Relaxed point defects in HgMgO2 (R-3m)

Each is one defect in a periodic cell, named by the atoms that it adds and removes. Nearby atoms may have rearranged, and its site needn't be the most stable one. Unless it was free, the lattice is the bulk crystal's, which may come from another functional.

Li in place of one Mg atom (Hg16LiMg15O32, charge +1), loosely relaxed in r2SCAN+rVV10:
64
Lattice="6.3553 -3.6692 -6.0079 0 7.3385 -6.0079 6.3553 3.6692 6.0079" pbc="T T T"
O 6.375 3.619 -10.014
Mg 7.963 2.749 -8.959
Mg 6.354 5.46 -9.029
O 4.752 4.583 -8.063
O 7.935 4.586 -8.005
O 6.37 1.836 -7.726
Hg 4.703 4.663 -6.087
Hg 7.97 -0.86 -6.001
Hg 7.959 4.586 -6.017
Hg 6.36 7.285 -5.973
Hg 9.56 7.307 -6.039
Hg 3.152 7.364 -5.962
Hg 6.153 2.057 -5.71
O 4.76 -0.987 -4.068
O 4.673 4.679 -4.116
O 9.522 7.322 -4.051
O 7.865 -0.827 -4.011
O 3.155 1.777 -4.048
O 9.435 1.837 -4.026
O 1.528 4.608 -3.976
O 8.011 4.61 -4.042
O 11.168 4.584 -4.006
O 6.363 7.343 -3.997
O 3.159 7.364 -3.986
O 6.09 2.048 -3.503
Mg 3.152 3.695 -3.165
Mg 9.503 -1.831 -3.038
Mg 4.616 0.661 -3.007
Mg 0.016 3.646 -2.97
Mg 9.538 3.677 -3.014
Li 6.542 3.967 -2.996
Mg 4.772 6.428 -2.999
Mg 7.941 6.416 -3.003
Mg 11.114 6.414 -3.007
Mg 9.493 9.106 -3.006
Mg 6.352 9.162 -3.001
Mg 7.977 0.909 -2.844
O 5.081 2.637 -2.504
O 6.312 -0.046 -1.961
O 9.582 -0.037 -2.031
O 1.707 2.734 -1.984
O 11.151 2.75 -2.028
O 3.231 5.425 -1.995
O 9.535 5.513 -2.013
O 6.344 5.579 -1.961
O 7.936 8.241 -1.957
O 4.74 8.296 -2.007
O 3.119 -0.037 -1.946
O 8.068 2.72 -1.897
Hg 5.048 2.68 -0.299
Hg 11.153 2.742 -0.052
Hg 3.155 5.458 -0.007
Hg 6.348 5.52 0.015
Hg 9.487 5.48 -0.037
Hg 4.766 8.26 -0.003
Hg 7.903 8.264 0.031
Hg 6.344 10.989 0.001
Hg 8.036 2.738 0.076
O 4.756 2.763 1.717
O 6.358 5.496 2.003
O 7.944 2.737 2.052
Mg 4.753 4.601 2.95
Mg 7.905 4.565 3.023
O 6.301 3.662 4.008
